Relaxed structures from a DFT study of the reaction AsH3(g) → AsH2* + H* (dissociative adsorption; AsH2 goes to the Ga atom and H to the N atom) at two bonded surface atoms (bare Ga and bare N) on clean GaN(10-10)

They can include metastable forms and reference structures, such as a clean host or a free molecule. Learned potentials proposed many of the starting structures, and made any amorphous part.

A slab (AsGa48H19N48), relaxed in r2SCAN+rVV10 with the first 48 atoms held:
116
Lattice="12.7076 0 0 0 10.3482 0 0 0 25" pbc="T T F"
H 0 4.658 6
H 3.177 4.658 6
H 6.354 4.658 6
H 9.531 4.658 6
H 0 9.832 6
H 3.177 9.832 6
H 6.354 9.832 6
H 9.531 9.832 6
H 0 2.281 6.529
H 3.177 2.281 6.529
H 6.354 2.281 6.529
H 9.531 2.281 6.529
H 0 7.455 6.529
H 3.177 7.455 6.529
H 6.354 7.455 6.529
H 9.531 7.455 6.529
Ga 0 0 7.483
Ga 3.177 0 7.483
Ga 6.354 0 7.483
Ga 9.531 0 7.483
N 0 1.949 7.483
N 3.177 1.949 7.483
N 6.354 1.949 7.483
N 9.531 1.949 7.483
Ga 0 5.174 7.483
Ga 3.177 5.174 7.483
Ga 6.354 5.174 7.483
Ga 9.531 5.174 7.483
N 0 7.123 7.483
N 3.177 7.123 7.483
N 6.354 7.123 7.483
N 9.531 7.123 7.483
Ga 1.589 2.587 8.4
Ga 4.765 2.587 8.4
Ga 7.942 2.587 8.4
Ga 11.119 2.587 8.4
N 1.589 4.536 8.4
N 4.765 4.536 8.4
N 7.942 4.536 8.4
N 11.119 4.536 8.4
Ga 1.589 7.761 8.4
Ga 4.765 7.761 8.4
Ga 7.942 7.761 8.4
Ga 11.119 7.761 8.4
N 1.589 9.71 8.4
N 4.765 9.71 8.4
N 7.942 9.71 8.4
N 11.119 9.71 8.4
N 1.594 1.926 10.222
N 4.765 1.923 10.217
N 7.937 1.926 10.222
N 11.119 1.923 10.22
Ga 1.591 5.13 10.247
Ga 4.765 5.13 10.246
Ga 7.94 5.13 10.246
Ga 11.119 5.132 10.246
N 1.588 7.096 10.22
N 4.765 7.096 10.219
N 7.943 7.096 10.22
N 11.119 7.098 10.222
Ga 1.589 10.312 10.244
Ga 4.765 10.311 10.242
Ga 7.942 10.312 10.244
Ga 11.119 10.307 10.247
Ga 0.003 2.585 11.103
Ga 3.19 2.588 11.124
Ga 6.341 2.588 11.124
Ga 9.528 2.585 11.103
Ga 0.001 7.761 11.106
Ga 3.177 7.755 11.104
Ga 6.354 7.755 11.104
Ga 9.53 7.761 11.105
N 0 4.522 11.164
N 3.178 4.524 11.163
N 6.353 4.524 11.163
N 9.531 4.522 11.164
N 0.002 9.696 11.167
N 3.178 9.692 11.161
N 6.352 9.692 11.161
N 9.529 9.696 11.167
N 3.183 1.909 12.99
N 6.348 1.909 12.989
N 9.533 1.904 12.994
N 12.705 1.904 12.995
N 0.002 7.08 12.998
N 3.179 7.077 12.996
N 6.352 7.077 12.996
N 9.529 7.08 12.998
Ga 0.004 5.131 13.088
Ga 3.196 5.118 13.089
Ga 6.335 5.118 13.089
Ga 9.527 5.131 13.087
Ga 0.001 10.307 13.091
Ga 3.173 10.315 13.066
Ga 6.358 10.315 13.065
Ga 9.529 10.307 13.091
Ga 1.593 2.724 13.617
Ga 7.938 2.724 13.616
Ga 11.119 2.729 13.629
Ga 1.592 7.9 13.631
Ga 4.765 7.9 13.628
Ga 7.939 7.9 13.63
Ga 11.119 7.899 13.632
Ga 4.766 2.674 13.809
N 1.593 4.513 13.892
N 4.765 4.51 13.909
N 7.938 4.513 13.891
N 11.119 4.519 13.894
N 1.595 9.693 13.903
N 4.766 9.698 13.901
N 7.936 9.693 13.904
N 11.119 9.689 13.898
As 4.77 1.421 16.084
H 3.624 0.516 16.411
H 5.92 0.512 16.389
H 4.784 2.251 17.347

A slab (AsGa48H19N48), relaxed in r2SCAN+rVV10 with the first 48 atoms held:
116
Lattice="12.7076 0 0 0 10.3482 0 0 0 25" pbc="T T F"
H 0 4.658 6
H 3.177 4.658 6
H 6.354 4.658 6
H 9.531 4.658 6
H 0 9.832 6
H 3.177 9.832 6
H 6.354 9.832 6
H 9.531 9.832 6
H 0 2.281 6.529
H 3.177 2.281 6.529
H 6.354 2.281 6.529
H 9.531 2.281 6.529
H 0 7.455 6.529
H 3.177 7.455 6.529
H 6.354 7.455 6.529
H 9.531 7.455 6.529
Ga 0 0 7.483
Ga 3.177 0 7.483
Ga 6.354 0 7.483
Ga 9.531 0 7.483
N 0 1.949 7.483
N 3.177 1.949 7.483
N 6.354 1.949 7.483
N 9.531 1.949 7.483
Ga 0 5.174 7.483
Ga 3.177 5.174 7.483
Ga 6.354 5.174 7.483
Ga 9.531 5.174 7.483
N 0 7.123 7.483
N 3.177 7.123 7.483
N 6.354 7.123 7.483
N 9.531 7.123 7.483
Ga 1.589 2.587 8.4
Ga 4.765 2.587 8.4
Ga 7.942 2.587 8.4
Ga 11.119 2.587 8.4
N 1.589 4.536 8.4
N 4.765 4.536 8.4
N 7.942 4.536 8.4
N 11.119 4.536 8.4
Ga 1.589 7.761 8.4
Ga 4.765 7.761 8.4
Ga 7.942 7.761 8.4
Ga 11.119 7.761 8.4
N 1.589 9.71 8.4
N 4.765 9.71 8.4
N 7.942 9.71 8.4
N 11.119 9.71 8.4
N 1.588 1.922 10.218
N 4.76 1.926 10.222
N 7.942 1.923 10.22
N 11.125 1.926 10.222
Ga 1.589 5.13 10.245
Ga 4.763 5.13 10.247
Ga 7.942 5.132 10.246
Ga 11.121 5.13 10.247
N 1.588 7.096 10.219
N 4.766 7.096 10.22
N 7.942 7.098 10.221
N 11.118 7.096 10.22
Ga 1.588 10.311 10.242
Ga 4.765 10.312 10.244
Ga 7.942 10.307 10.248
Ga 11.119 10.312 10.244
Ga 0.013 2.588 11.124
Ga 3.164 2.588 11.124
Ga 6.351 2.585 11.103
Ga 9.533 2.585 11.103
Ga 0 7.755 11.104
Ga 3.177 7.755 11.104
Ga 6.353 7.761 11.105
Ga 9.532 7.761 11.105
N 0.001 4.524 11.163
N 3.176 4.524 11.163
N 6.354 4.522 11.164
N 9.53 4.522 11.163
N 0.001 9.692 11.161
N 3.176 9.692 11.16
N 6.352 9.696 11.167
N 9.533 9.697 11.168
N 0.005 1.909 12.99
N 3.171 1.909 12.991
N 6.356 1.904 12.995
N 9.528 1.904 12.995
N 0.003 7.077 12.996
N 3.175 7.077 12.996
N 6.352 7.08 12.997
N 9.532 7.08 12.997
Ga 0.02 5.118 13.089
Ga 3.157 5.117 13.09
Ga 6.35 5.132 13.087
Ga 9.533 5.132 13.086
Ga 3.182 10.315 13.064
Ga 6.353 10.307 13.091
Ga 9.533 10.307 13.092
Ga 12.703 10.315 13.064
Ga 4.761 2.725 13.617
Ga 7.942 2.729 13.629
Ga 11.123 2.726 13.616
Ga 1.589 7.9 13.628
Ga 4.762 7.9 13.63
Ga 7.942 7.899 13.632
Ga 11.123 7.899 13.63
Ga 1.587 2.672 13.812
N 1.588 4.508 13.911
N 4.761 4.514 13.891
N 7.942 4.52 13.893
N 11.123 4.516 13.888
N 1.589 9.698 13.9
N 4.759 9.692 13.903
N 7.943 9.689 13.898
N 11.127 9.692 13.904
As 1.578 1.4 16.081
H 0.447 0.468 16.38
H 2.737 0.51 16.404
H 1.55 2.218 17.352
